Relaxed point defects in Ge4SiS6 (Cc)

Each is one defect in a periodic cell, named by the atoms that it adds and removes. Nearby atoms may have rearranged, and its site needn't be the most stable one. Unless it was free, the lattice is the bulk crystal's, which may come from another functional.

One interstitial H atom (Ge24HS36Si6, charge +1), loosely relaxed in r2SCAN+rVV10:
67
Lattice="6.8802 -9.8771 -0.1095 6.8802 9.8771 -0.1095 -4.2111 0 11.5549" pbc="T T T"
Ge 6.987 -9.519 -0.065
Ge 7.048 -2.945 0.096
Ge 7.033 3.851 0.077
Ge 4.826 -5.84 0.478
Ge 4.961 0.641 0.796
Ge 5.076 7.148 0.87
S 9.597 5.032 1.085
S 9.848 -1.659 1.306
S 2.821 1.607 1.431
S 11.394 1.88 1.542
S 4.564 -1.525 1.892
S 4.57 5.024 2.032
Ge 9.213 1.326 2.359
Ge 2.314 -1.807 2.603
Ge 2.313 4.659 2.662
Ge 6.346 -7.229 2.927
Si 3.188 -5.063 3.24
Ge 6.372 -0.895 3.336
Si 10.161 -1.821 3.382
S 5.33 -5.043 3.5
Si 3.324 1.528 3.468
Ge 6.399 5.644 3.467
S 5.454 1.502 3.736
S 8.871 3.247 3.959
S 8.831 -3.314 4.146
S 5.34 7.96 4.055
S 2.686 -3.377 4.446
S 2.212 -0.062 4.384
S 9.625 -0.039 4.449
S 2.741 3.226 4.612
S 5.984 -8.191 5.08
H 0.278 0.974 5.088
S 5.827 -1.736 5.394
S 5.97 4.73 5.527
Ge 4.87 -3.777 5.698
Ge 4.958 2.718 5.882
Ge 4.755 9.561 5.874
Ge 2.83 -7.161 6.401
Ge 2.833 5.889 6.486
Ge 2.989 -0.574 6.713
S 7.671 1.606 6.885
S 7.561 -4.879 7.054
S 0.834 -1.575 7.207
S 9.444 -1.819 7.521
S 2.461 -5.077 7.596
S 2.481 1.582 7.823
Ge 7.17 -1.512 8.241
Ge 0.224 -4.569 8.271
Ge 0.213 1.852 8.47
Si 8.045 1.782 8.958
Ge 4.297 -5.734 9.065
Ge 4.343 7.356 9.082
Ge 4.315 0.948 9.244
Si 1.175 5.044 9.204
Si 1.23 -1.479 9.278
S 3.272 -8.066 9.447
S 3.313 5.012 9.458
S 3.332 -1.407 9.675
S 6.724 3.318 9.683
S 6.944 -3.243 10.005
S -0.076 0.018 10.088
S 7.491 0.056 10.093
S 0.71 -3.244 10.347
S 0.569 3.347 10.345
S 3.802 8.239 11.121
S 3.852 -4.93 11.163
S 3.798 1.805 11.329

One interstitial H atom (Ge24HS36Si6, charge -1), loosely relaxed in r2SCAN+rVV10:
67
Lattice="6.8802 -9.8771 -0.1095 6.8802 9.8771 -0.1095 -4.2111 0 11.5549" pbc="T T T"
Ge 6.919 3.675 -0.052
Ge 6.902 -9.573 -0.025
Ge 6.968 -2.906 0.142
Ge 4.818 -5.927 0.472
Ge 4.955 7.085 0.646
Ge 4.911 0.725 0.796
S 9.766 -1.693 1.192
S 9.594 4.92 1.194
S 2.767 1.637 1.459
S 11.427 1.831 1.598
S 4.547 -1.424 1.905
S 4.521 4.984 1.945
Ge 9.24 1.566 2.494
Ge 2.29 -1.767 2.606
Ge 2.282 4.619 2.629
Ge 6.388 -7.222 2.96
Si 3.37 -5.001 3.297
Si 10.132 -1.819 3.254
Ge 6.417 -0.769 3.276
Ge 6.36 5.697 3.288
S 5.504 -4.869 3.476
Si 3.27 1.534 3.503
S 5.403 1.522 3.758
S 5.311 7.971 3.901
S 8.822 -3.306 4.071
S 9.557 -0.043 4.326
S 9.385 3.234 4.271
S 2.739 -3.32 4.45
S 2.071 -0.023 4.356
S 2.753 3.257 4.63
S 5.932 -8.173 5.038
S 5.945 -1.6 5.352
S 6.144 4.726 5.364
Ge 4.942 -3.663 5.745
Ge 4.727 9.651 5.781
Ge 4.996 2.844 5.878
H 4.716 -5.841 6.146
Ge 3.972 -7.257 6.228
Ge 2.786 5.934 6.444
Ge 2.841 -0.711 6.64
S 7.534 -4.916 6.972
S 7.526 1.234 7.031
S 0.664 -1.593 7.231
S 9.352 -1.799 7.409
S 2.48 -4.954 7.741
S 2.483 1.453 7.728
Ge 7.056 -1.06 7.892
Ge 0.29 -4.581 8.316
Ge 0.213 1.782 8.379
Si 7.997 1.681 9.017
Ge 4.24 7.37 9.007
Ge 4.162 -5.682 9.147
Ge 4.299 0.781 9.156
Si 1.053 5.088 9.155
Si 1.126 -1.526 9.294
S 3.192 5.04 9.434
S 3.197 -8.083 9.574
S 3.239 -1.517 9.616
S 6.705 3.277 9.685
S 6.741 -3.3 9.922
S -0.097 0.042 10.09
S 7.456 -0.014 10.193
S 0.548 3.281 10.227
S 0.561 -3.234 10.421
S 3.798 8.22 11.062
S 3.796 1.695 11.184
S 3.727 -4.92 11.285

One interstitial H atom (Ge24HS36Si6, atomic moments summing to 0.5 μB), loosely relaxed in r2SCAN+rVV10:
67
Lattice="6.8802 -9.8771 -0.1095 6.8802 9.8771 -0.1095 -4.2111 0 11.5549" pbc="T T T"
Ge 7.121 -3.17 0.016
Ge 7.198 3.922 0.282
Ge 4.856 -5.984 0.354
Ge 4.968 0.7 0.774
S 9.712 5.025 0.945
Ge 5.19 7.129 1.077
S 11.355 1.743 1.447
S 9.933 -1.697 1.478
S 2.78 1.497 1.477
S 4.748 -1.479 1.875
Ge 9.194 1.108 2.185
S 4.577 5.002 2.192
Ge 2.452 -1.639 2.513
Ge 9.135 -5.135 2.591
Ge 6.296 -7.361 2.899
Si 3.255 -5.113 3.127
Ge 6.479 -0.685 3.311
Si 3.296 1.599 3.513
S 5.309 -5.292 3.567
Si 10.216 -1.861 3.569
S 5.452 1.694 3.676
S 8.733 3.283 3.704
Ge 6.409 5.498 3.674
S 2.735 -3.338 4.242
S 5.393 7.832 4.243
S 8.826 -3.328 4.279
S 2.419 -0.135 4.456
S 9.78 -0.032 4.558
S 2.475 3.228 4.551
S 6.033 -8.292 5.142
H 0.362 0.96 5.218
S 5.934 -1.451 5.362
S 5.741 4.614 5.727
Ge 4.456 -3.139 5.966
Ge 5.22 2.374 6.042
Ge 4.872 9.485 6.01
Ge 2.732 -7.103 6.062
S 7.576 1.562 6.6
Ge 2.755 5.761 6.635
Ge 3.216 -0.862 6.713
S 0.93 -1.617 7.246
S 2.326 -5.076 7.312
S 7.439 -4.809 7.31
S 9.397 -1.871 7.56
S 2.417 1.751 7.908
Ge 0.173 -4.381 8.074
Ge 7.12 -1.702 8.268
Ge 0.228 1.988 8.603
Ge 4.209 -5.791 8.712
Si 7.926 1.797 8.698
S 3.184 -8.13 9
Ge 4.215 1.03 9.19
Ge 4.278 7.415 9.171
Si 1.293 -1.464 9.325
Si 1.153 5.05 9.44
S 6.701 3.365 9.462
S 3.304 5.071 9.638
S 3.378 -1.345 9.745
S 7.398 0.117 9.902
S -0.062 0.003 10.109
S 7.001 -3.188 10.245
S 0.791 -3.263 10.34
S 0.555 3.37 10.572
S 3.861 -5.124 10.866
S 3.639 8.425 11.129
Ge 2.695 -9.258 11.227
S 3.867 1.844 11.414

Cl in place of one S atom (ClGe24S35Si6, charge +1), loosely relaxed in r2SCAN+rVV10:
66
Lattice="6.8802 -9.8771 -0.1095 6.8802 9.8771 -0.1095 -4.2111 0 11.5549" pbc="T T T"
Ge 7.037 -9.599 -0.046
Ge 7.056 3.805 -0.018
Ge 7.067 -2.869 0.056
Ge 4.879 -5.839 0.503
Ge 4.96 0.637 0.794
Ge 5.116 7.178 0.879
S 9.62 4.979 1.093
S 9.888 -1.607 1.296
S 2.827 1.651 1.392
S 11.536 1.881 1.595
S 4.497 -1.516 1.885
S 4.63 5.058 2.036
Ge 9.298 1.411 2.324
Ge 2.247 -1.799 2.611
Ge 2.36 4.611 2.586
Ge 6.44 -7.168 3.054
Si 3.234 -5.024 3.248
Ge 6.33 -0.922 3.318
Si 10.069 -1.823 3.381
Si 3.28 1.501 3.442
S 5.379 -4.944 3.472
Ge 6.379 5.754 3.533
S 5.411 1.444 3.73
S 8.993 3.247 3.996
S 8.739 -3.352 4.069
S 2.025 -0.001 4.304
S 5.151 7.936 4.305
S 9.426 -0.046 4.404
S 2.678 -3.355 4.454
S 2.782 3.234 4.586
Cl 5.89 -8.106 5.079
S 5.811 -1.697 5.414
S 6.068 4.643 5.499
Ge 4.89 -3.758 5.687
Ge 11.26 -0.318 5.926
Ge 4.944 2.691 5.859
Ge 2.847 5.844 6.348
Ge 2.885 -7.166 6.453
Ge 2.853 -0.606 6.581
S 7.713 1.588 6.931
S 7.577 -4.846 7
S 0.714 -1.588 7.188
S 9.566 -1.837 7.425
S 2.486 -5.069 7.624
S 2.454 1.54 7.735
Ge 7.253 -1.465 8.193
Ge 0.241 -4.593 8.29
Ge 0.201 1.826 8.411
Si 8.082 1.786 9.002
Ge 4.45 7.288 9.042
Ge 4.324 -5.707 9.085
Ge 4.292 0.906 9.146
Si 1.218 5.043 9.142
Si 1.2 -1.491 9.235
S 3.361 4.975 9.35
S 3.298 -8.042 9.528
S 3.319 -1.434 9.564
S 6.748 3.306 9.726
S 7.059 -3.207 9.967
S -0.064 0.024 10.075
S 7.533 0.036 10.101
S 0.718 -3.243 10.349
S 0.586 3.354 10.273
S 3.829 8.155 11.058
S 3.923 -4.836 11.166
S 3.799 1.751 11.243

Cl in place of one S atom (ClGe24S35Si6, atomic moments summing to 0.6 μB), loosely relaxed in r2SCAN+rVV10:
66
Lattice="6.8802 -9.8771 -0.1095 6.8802 9.8771 -0.1095 -4.2111 0 11.5549" pbc="T T T"
Ge 7.08 -9.471 -0.109
Ge 7.011 3.959 -0.076
Ge 7.037 -2.833 0.16
Ge 4.872 -5.853 0.486
Ge 5.073 7.064 0.773
Ge 4.997 0.613 0.915
S 9.602 4.918 1.087
S 9.897 -1.706 1.197
S 2.874 1.597 1.513
S 11.552 1.833 1.566
S 4.555 4.89 1.883
S 4.482 -1.556 1.979
Ge 9.328 1.327 2.278
Ge 2.348 4.488 2.598
Ge 2.229 -1.854 2.68
Ge 6.45 -7.206 3.048
Si 3.2 -5.129 3.238
Si 10.271 -1.941 3.266
Ge 6.372 5.601 3.327
S 5.365 -5.003 3.409
Ge 6.336 -1.054 3.426
Si 3.324 1.436 3.571
S 5.438 1.313 3.892
S 5.412 7.768 3.906
S 8.856 -3.39 3.996
S 9.089 3.072 4.001
S 9.596 -0.157 4.272
S 2.04 -0.069 4.395
S 2.645 -3.484 4.474
S 2.84 3.202 4.652
Cl 5.899 -8.082 5.102
S 5.777 -1.907 5.488
S 6.107 4.685 5.458
Ge 4.877 -3.988 5.69
Ge 5.042 2.763 5.947
Ge 10.99 -0.02 6.172
Ge 2.895 5.91 6.309
Ge 3.015 -7.385 6.497
Ge 2.868 -0.657 6.677
S 7.64 -4.897 6.856
S 7.724 1.598 6.912
S 0.694 -1.523 7.294
S 9.407 -1.743 7.402
S 2.461 -4.849 7.705
S 2.482 1.536 7.768
Ge 7.137 -1.287 8.167
Ge 0.264 -4.437 8.313
Ge 0.221 1.844 8.409
Si 8.07 1.855 8.98
Si 1.171 5.127 9.018
Ge 4.341 7.423 9.014
Ge 4.25 -5.507 9.072
Ge 4.29 0.951 9.219
Si 1.175 -1.43 9.344
S 3.321 5.094 9.278
S 3.304 -7.925 9.418
S 3.292 -1.379 9.687
S 6.742 3.371 9.693
S 6.932 -3.163 9.793
S 7.559 0.127 10.128
S -0.051 0.123 10.16
S 0.581 3.449 10.19
S 0.639 -3.162 10.457
S 3.793 8.239 11.077
S 3.861 -4.803 11.234
S 3.724 1.886 11.246

Cl in place of one S atom (ClGe24S35Si6, charge -1), loosely relaxed in r2SCAN+rVV10:
66
Lattice="6.8802 -9.8771 -0.1095 6.8802 9.8771 -0.1095 -4.2111 0 11.5549" pbc="T T T"
S 7.306 1.638 0.06
Ge 4.968 7.077 0.112
S 7.354 -4.891 0.27
Ge 6.962 -2.503 0.41
Ge 6.563 -9.683 0.546
S 9.137 -1.52 0.668
Ge 5.416 0.03 0.707
Ge 4.815 -5.318 0.851
S 3.559 1.318 1.428
S 5.462 4.818 1.399
S 4.906 -7.597 1.806
Ge 3.152 4.166 1.845
S 9.195 4.59 1.885
S 4.258 -2.081 2.274
Ge 9.391 2.111 2.415
S 5.176 8.239 2.395
Si 9.908 -1.825 2.594
Ge 6.714 6.234 2.933
Ge 2.16 -1.872 3.142
S 9.322 -3.77 3.245
Ge 6.311 -1.39 3.308
Ge 6.54 -7.09 3.457
Si 3.888 1.23 3.527
S 5.296 -5.016 3.867
Si 3.122 -5.029 3.953
S 9.313 -0.433 4.066
S 3.41 3.239 4.057
S 5.789 0.765 4.244
S 2.237 0.216 4.481
S 9.163 3.103 4.715
S 2.517 -3.346 5.03
Cl 5.644 -8.392 5.075
S 5.816 5.924 5.085
S 6.784 -2.469 5.451
Ge 3.419 6.186 5.546
Ge 4.668 4.032 5.977
Ge 3.849 8.708 5.982
Ge 5.539 -4.319 6.247
S 0.755 4.296 6.502
Ge 3.118 -0.617 6.628
S 0.841 -1.245 7.075
Ge 2.995 -7.332 7.16
S 7.58 1.966 7.448
Ge 6.764 -1.219 7.514
S 9.149 -0.938 7.672
S 2.929 1.521 7.856
S 2.602 -5.106 8.159
Ge 0.563 1.74 8.151
Ge 7.078 4.892 8.256
Si 1.187 5.102 8.4
S 3.257 5.508 8.646
S 6.664 -3.278 8.812
Si 1.043 -1.564 9.135
Ge 3.872 7.796 9.129
Si 7.922 1.819 9.538
S 3.149 -1.676 9.621
Ge 4.205 0.658 9.724
Ge 4.105 -5.772 9.883
S 0.794 3.551 9.858
S 0.081 -3.209 10.01
S 0.148 0.137 10.086
S 3.116 -8.038 10.163
S 6.672 3.454 10.197
S 7.299 0.087 10.577
Ge 2.829 3.96 11.123
S 3.081 7.764 11.366

Cl in place of one S atom (ClGe24S35Si6, charge +1), relaxed in HSE06:
66
Lattice="6.8802 -9.8771 -0.1095 6.8802 9.8771 -0.1095 -4.2111 0 11.5549" pbc="T T T"
Ge 7.028 -9.565 -0.081
Ge 7.063 -2.849 0.028
Ge 7.047 3.811 -0.044
Ge 4.892 -5.817 0.532
Ge 4.954 0.665 0.811
Ge 5.112 7.2 0.895
S 9.626 4.947 1.105
S 9.879 -1.628 1.318
S 2.811 1.635 1.403
S 11.553 1.902 1.599
S 4.518 -1.492 1.885
S 4.641 5.083 2.03
Ge 9.329 1.401 2.335
Ge 2.273 -1.805 2.589
Ge 2.379 4.602 2.577
Ge 6.446 -7.16 3.062
Si 3.233 -5.053 3.252
Ge 6.333 -0.923 3.332
Si 10.052 -1.85 3.394
Si 3.267 1.476 3.444
S 5.366 -4.966 3.472
Ge 6.375 5.748 3.542
S 5.389 1.417 3.72
S 9.013 3.226 4.011
S 8.745 -3.386 4.074
S 2.037 -0.032 4.304
S 5.136 7.911 4.305
S 2.699 -3.364 4.43
S 9.434 -0.063 4.407
S 2.794 3.223 4.568
Cl 5.868 -8.109 5.056
S 5.796 -1.717 5.411
S 6.042 4.647 5.504
Ge 4.873 -3.768 5.666
Ge 4.93 2.686 5.828
Ge 4.41 9.537 6.027
Ge 2.837 5.813 6.363
Ge 2.88 -7.198 6.48
Ge 2.849 -0.629 6.601
S 7.694 1.606 6.944
S 7.559 -4.815 7.01
S 0.701 -1.578 7.201
S 9.589 -1.87 7.413
S 2.495 -5.097 7.627
S 2.464 1.521 7.742
Ge 7.287 -1.458 8.182
Ge 0.261 -4.586 8.293
Ge 0.222 1.839 8.418
Si 8.067 1.81 9.002
Ge 4.322 -5.71 9.091
Si 1.215 5.074 9.143
Ge 4.438 7.284 9.062
Si 1.185 -1.465 9.239
Ge 4.289 0.909 9.167
S 3.347 4.994 9.337
S 3.281 -8.019 9.503
S 3.298 -1.411 9.545
S 6.769 3.333 9.748
S 7.079 -3.177 9.97
S -0.059 0.05 10.08
S 7.542 0.048 10.082
S 0.728 -3.233 10.335
S 0.612 3.369 10.263
S 3.806 8.178 11.053
S 3.905 -4.824 11.156
S 3.78 1.76 11.248

Cl in place of one S atom (ClGe24S35Si6, atomic moments summing to 0.5 μB), relaxed in HSE06:
66
Lattice="6.8802 -9.8771 -0.1095 6.8802 9.8771 -0.1095 -4.2111 0 11.5549" pbc="T T T"
Ge 6.989 3.959 -0.096
Ge 7.021 -2.815 0.134
Ge 4.876 -5.836 0.516
Ge 5.076 7.049 0.808
Ge 5.005 0.614 0.944
S 9.604 4.897 1.107
S 9.896 -1.734 1.198
S 2.871 1.568 1.523
S 11.581 1.861 1.567
S 4.56 4.886 1.886
S 4.502 -1.555 1.985
Ge 9.362 1.335 2.286
Ge 2.356 4.47 2.59
Ge 2.258 -1.868 2.678
Ge 6.454 -7.199 3.057
Si 3.22 -5.145 3.247
Si 10.262 -1.96 3.261
Ge 6.359 5.596 3.323
S 5.366 -5.006 3.416
Ge 6.338 -1.054 3.435
Si 3.315 1.406 3.573
S 5.426 1.297 3.874
S 5.405 7.77 3.874
S 8.87 -3.41 4
S 9.116 3.061 4.007
S 9.585 -0.172 4.251
S 2.055 -0.098 4.403
S 2.66 -3.494 4.464
S 2.84 3.18 4.636
Cl 5.876 -8.093 5.073
S 5.753 -1.901 5.487
S 6.062 4.692 5.451
Ge 4.856 -3.979 5.685
Ge 5.017 2.759 5.911
Ge 10.991 -0.017 6.15
Ge 2.889 5.9 6.325
Ge 3.004 -7.385 6.518
Ge 2.859 -0.674 6.708
S 7.634 -4.868 6.865
S 7.72 1.605 6.924
S 0.681 -1.51 7.307
S 9.435 -1.742 7.394
S 2.464 -4.869 7.7
S 2.488 1.524 7.772
Ge 7.175 -1.291 8.156
Ge 0.274 -4.426 8.316
Ge 0.241 1.834 8.421
Si 8.057 1.876 8.984
Si 1.177 5.139 9.018
Ge 4.335 7.425 9.019
Ge 4.241 -5.509 9.084
Ge 4.279 0.952 9.236
Si 1.17 -1.413 9.344
S 3.314 5.12 9.271
S 3.285 -7.907 9.409
S 3.279 -1.362 9.668
S 6.757 3.394 9.707
S 6.963 -3.155 9.802
S 7.564 0.136 10.113
S -0.028 0.14 10.176
S 0.603 3.447 10.178
S 0.649 -3.154 10.441
S 3.77 8.264 11.064
S 3.838 -4.789 11.232
S 3.702 1.889 11.253
Ge 2.85 -9.445 11.425

Cl in place of one S atom (ClGe24S35Si6, charge -1), relaxed in HSE06:
66
Lattice="6.8802 -9.8771 -0.1095 6.8802 9.8771 -0.1095 -4.2111 0 11.5549" pbc="T T T"
S 7.256 1.662 0.077
Ge 4.966 7.106 0.113
S 7.328 -4.902 0.272
Ge 6.953 -2.497 0.432
Ge 6.544 -9.651 0.52
S 9.127 -1.539 0.684
Ge 5.413 0.046 0.694
Ge 4.834 -5.28 0.858
S 3.56 1.3 1.436
S 5.456 4.832 1.37
S 4.922 -7.557 1.798
Ge 3.169 4.135 1.836
S 9.181 4.578 1.916
S 4.272 -2.073 2.305
Ge 9.419 2.14 2.422
S 5.167 8.212 2.367
Si 9.912 -1.853 2.596
Ge 6.707 6.224 2.917
S 9.351 -3.803 3.237
Ge 2.173 -1.881 3.155
Ge 6.327 -1.411 3.306
Ge 6.523 -7.077 3.487
Si 3.898 1.199 3.525
S 5.29 -5.008 3.87
Si 3.128 -5.037 3.967
S 3.426 3.215 4.038
S 9.325 -0.47 4.065
S 5.804 0.742 4.203
S 2.271 0.188 4.499
S 9.19 3.092 4.727
S 2.512 -3.356 5.029
Cl 5.625 -8.405 5.076
S 5.796 5.89 5.06
S 6.768 -2.468 5.451
Ge 3.422 6.162 5.525
Ge 4.638 4.017 5.971
Ge 3.839 8.668 5.97
Ge 5.535 -4.314 6.248
S 0.736 4.297 6.501
Ge 3.131 -0.622 6.666
S 0.86 -1.228 7.091
Ge 2.992 -7.336 7.185
Ge 6.771 -1.225 7.509
S 7.582 1.977 7.453
S 9.148 -0.959 7.649
S 2.937 1.517 7.871
Ge 0.584 1.75 8.145
S 2.614 -5.124 8.185
Ge 7.099 4.904 8.257
Si 1.177 5.118 8.38
S 3.239 5.527 8.623
S 6.644 -3.277 8.783
Si 1.053 -1.534 9.149
Ge 3.859 7.792 9.12
Si 7.917 1.828 9.533
S 3.144 -1.639 9.656
Ge 4.181 0.668 9.763
S 0.791 3.565 9.831
Ge 4.118 -5.781 9.904
S 0.12 -3.195 10.003
S 0.143 0.155 10.086
S 3.101 -8.032 10.158
S 6.719 3.485 10.203
S 7.284 0.105 10.565
Ge 2.805 3.977 11.108
S 3.052 7.792 11.351
